Relaxed surfaces of Fe3Li2Ni18B6 (R-3m)

Miller indices refer to the conventional cell with roughly a = 7.4 Å, c = 18.0 Å. A slab's termination, or an adsorbate's site, needn't be the most stable one. Unless it was free, the lattice is the bulk crystal's, which may come from another functional.

A (01-12) slab with H added as an adsorbate (12 B, 6 Fe, 1 H, 4 Li and 36 Ni atoms, net moment 23.1 μB), relaxed in RPBE with the first 39 atoms held:
59
Lattice="7.4846 0 0 0 7.4946 0 0 0 25.1778" pbc="T T F"
Li 0 3.772 6.112
B 0 0.016 6.353
Ni 1.301 1.362 6.907
Ni 6.183 1.362 6.907
Ni 1.317 6.19 6.893
Ni 6.167 6.19 6.893
Fe 3.742 1.727 7.344
Ni 2.222 3.725 7.516
Ni 5.263 3.725 7.516
Ni 3.742 5.69 7.49
Fe 0 0.019 8.669
Ni 2.525 0.026 8.722
Ni 4.96 0.026 8.722
B 2.004 2.066 8.708
B 5.481 2.066 8.708
Ni 0 2.589 8.668
Ni 0 4.965 8.659
B 2.011 5.468 8.667
B 5.473 5.468 8.667
Ni 3.742 2.063 9.855
Ni 2.003 3.794 9.96
Ni 5.482 3.794 9.96
Fe 3.742 5.601 9.978
Ni 1.262 1.298 10.478
Ni 6.223 1.298 10.478
Ni 1.254 6.239 10.472
Ni 6.23 6.239 10.472
B 3.742 3.745 11.131
Li 0 3.615 11.292
Li 3.742 0.182 11.386
B 0 0.052 11.547
Ni 2.48 2.499 12.2
Ni 5.004 2.499 12.2
Ni 2.488 5.052 12.206
Ni 4.997 5.052 12.206
Ni 1.74 0.003 12.718
Ni 5.745 0.003 12.718
Fe 0 5.691 12.7
Ni 0 1.734 12.823
Ni 1.211 3.768 13.946
Ni 3.735 1.213 14.021
B 1.733 1.719 13.977
B 5.734 1.747 13.969
Fe 3.724 3.796 14.015
Ni 6.267 3.782 13.968
B 1.746 5.809 13.975
B 5.774 5.827 14.017
Ni 3.755 6.33 13.989
Ni 1.544 0.045 15.179
Ni 5.894 0.09 15.159
Ni 0.009 5.638 15.211
Fe 7.471 2.062 15.321
Ni 2.429 2.452 15.772
Ni 5.02 2.467 15.77
Ni 5.045 5.115 15.783
Ni 2.392 5.161 15.81
B 3.709 3.816 16.314
H 1.2 6.348 16.38
Li 3.691 0.017 16.592

A (01-12) slab with H added as an adsorbate (12 B, 6 Fe, 1 H, 4 Li and 36 Ni atoms, net moment 22.9 μB), relaxed in RPBE with the first 39 atoms held:
59
Lattice="7.4846 0 0 0 7.4946 0 0 0 25.1778" pbc="T T F"
Li 0 3.772 6.112
B 0 0.016 6.353
Ni 1.301 1.362 6.907
Ni 6.183 1.362 6.907
Ni 1.317 6.19 6.893
Ni 6.167 6.19 6.893
Fe 3.742 1.727 7.344
Ni 2.222 3.725 7.516
Ni 5.263 3.725 7.516
Ni 3.742 5.69 7.49
Fe 0 0.019 8.669
Ni 2.525 0.026 8.722
Ni 4.96 0.026 8.722
B 2.004 2.066 8.708
B 5.481 2.066 8.708
Ni 0 2.589 8.668
Ni 0 4.965 8.659
B 2.011 5.468 8.667
B 5.473 5.468 8.667
Ni 3.742 2.063 9.855
Ni 2.003 3.794 9.96
Ni 5.482 3.794 9.96
Fe 3.742 5.601 9.978
Ni 1.262 1.298 10.478
Ni 6.223 1.298 10.478
Ni 1.254 6.239 10.472
Ni 6.23 6.239 10.472
B 3.742 3.745 11.131
Li 0 3.615 11.292
Li 3.742 0.182 11.386
B 0 0.052 11.547
Ni 2.48 2.499 12.2
Ni 5.004 2.499 12.2
Ni 2.488 5.052 12.206
Ni 4.997 5.052 12.206
Ni 1.74 0.003 12.718
Ni 5.745 0.003 12.718
Fe 0 5.691 12.7
Ni 0 1.734 12.823
Ni 3.742 1.208 14.024
B 1.744 1.736 13.968
B 5.741 1.736 13.968
Ni 1.217 3.779 13.954
Fe 3.742 3.783 14.013
Ni 6.268 3.779 13.954
B 1.736 5.822 14.009
B 5.749 5.822 14.009
Ni 3.742 6.331 14.015
Ni 1.526 0.075 15.169
Ni 5.958 0.075 15.169
Ni 0 5.602 15.2
Fe 0 2.106 15.329
Ni 2.443 2.449 15.774
Ni 5.042 2.449 15.774
Ni 2.438 5.091 15.785
Ni 5.046 5.091 15.785
H 0 7.175 15.948
B 3.742 3.78 16.357
Li 3.742 0.028 16.565

A (01-12) slab with OH added as an adsorbate (12 B, 6 Fe, 1 H, 4 Li, 36 Ni and 1 O atoms, net moment 23.6 μB), relaxed in RPBE with the first 39 atoms held:
60
Lattice="7.4846 0 0 0 7.4946 0 0 0 25.1778" pbc="T T F"
Li 0 3.772 6.112
B 0 0.016 6.353
Ni 1.301 1.362 6.907
Ni 6.183 1.362 6.907
Ni 1.317 6.19 6.893
Ni 6.167 6.19 6.893
Fe 3.742 1.727 7.344
Ni 2.222 3.725 7.516
Ni 5.263 3.725 7.516
Ni 3.742 5.69 7.49
Fe 0 0.019 8.669
Ni 2.525 0.026 8.722
Ni 4.96 0.026 8.722
B 2.004 2.066 8.708
B 5.481 2.066 8.708
Ni 0 2.589 8.668
Ni 0 4.965 8.659
B 2.011 5.468 8.667
B 5.473 5.468 8.667
Ni 3.742 2.063 9.855
Ni 2.003 3.794 9.96
Ni 5.482 3.794 9.96
Fe 3.742 5.601 9.978
Ni 1.262 1.298 10.478
Ni 6.223 1.298 10.478
Ni 1.254 6.239 10.472
Ni 6.23 6.239 10.472
B 3.742 3.745 11.131
Li 0 3.615 11.292
Li 3.742 0.182 11.386
B 0 0.052 11.547
Ni 2.48 2.499 12.2
Ni 5.004 2.499 12.2
Ni 2.488 5.052 12.206
Ni 4.997 5.052 12.206
Ni 1.74 0.003 12.718
Ni 5.745 0.003 12.718
Fe 0 5.691 12.7
Ni 0 1.734 12.823
Ni 3.742 1.214 14.019
B 1.731 1.729 13.974
B 5.755 1.727 13.972
Ni 1.214 3.769 13.965
Fe 3.74 3.77 13.971
Ni 6.27 3.769 13.962
B 1.72 5.829 14.026
B 5.766 5.832 14.024
Ni 3.742 6.318 14.027
Ni 1.575 0.076 15.157
Ni 5.906 0.077 15.16
Ni 7.484 5.636 15.18
Fe 7.484 2.044 15.335
Ni 4.984 5.006 15.748
Ni 2.497 2.515 15.756
Ni 4.989 2.514 15.751
Ni 2.505 5.004 15.755
Li 3.738 0.034 16.559
B 3.747 3.747 16.937
O 3.72 3.774 18.325
H 4.606 3.784 18.726

A (01-12) slab (12 B, 6 Fe, 4 Li and 36 Ni atoms, net moment 23.2 μB), relaxed in RPBE with the first 39 atoms held:
58
Lattice="7.4846 0 0 0 7.4946 0 0 0 25.1778" pbc="T T F"
Li 0 3.772 6.112
B 0 0.016 6.353
Ni 1.301 1.362 6.907
Ni 6.183 1.362 6.907
Ni 1.317 6.19 6.893
Ni 6.167 6.19 6.893
Fe 3.742 1.727 7.344
Ni 2.222 3.725 7.516
Ni 5.263 3.725 7.516
Ni 3.742 5.69 7.49
Fe 0 0.019 8.669
Ni 2.525 0.026 8.722
Ni 4.96 0.026 8.722
B 2.004 2.066 8.708
B 5.481 2.066 8.708
Ni 0 2.589 8.668
Ni 0 4.965 8.659
B 2.011 5.468 8.667
B 5.473 5.468 8.667
Ni 3.742 2.063 9.855
Ni 2.003 3.794 9.96
Ni 5.482 3.794 9.96
Fe 3.742 5.601 9.978
Ni 1.262 1.298 10.478
Ni 6.223 1.298 10.478
Ni 1.254 6.239 10.472
Ni 6.23 6.239 10.472
B 3.742 3.745 11.131
Li 0 3.615 11.292
Li 3.742 0.182 11.386
B 0 0.052 11.547
Ni 2.48 2.499 12.2
Ni 5.004 2.499 12.2
Ni 2.488 5.052 12.206
Ni 4.997 5.052 12.206
Ni 1.74 0.003 12.718
Ni 5.745 0.003 12.718
Fe 0 5.691 12.7
Ni 0 1.734 12.823
Ni 3.742 1.21 14.006
B 1.739 1.733 13.972
B 5.746 1.734 13.972
Ni 1.218 3.772 13.958
Fe 3.742 3.778 14.013
Ni 6.266 3.772 13.958
B 1.733 5.822 14.011
B 5.751 5.822 14.011
Ni 3.742 6.326 14.017
Ni 1.52 0.073 15.159
Ni 5.965 0.073 15.159
Ni 0 5.609 15.183
Fe 0 2.07 15.334
Ni 2.442 2.433 15.776
Ni 5.043 2.433 15.776
Ni 2.425 5.106 15.788
Ni 5.06 5.106 15.789
B 3.742 3.782 16.324
Li 3.742 0.027 16.562
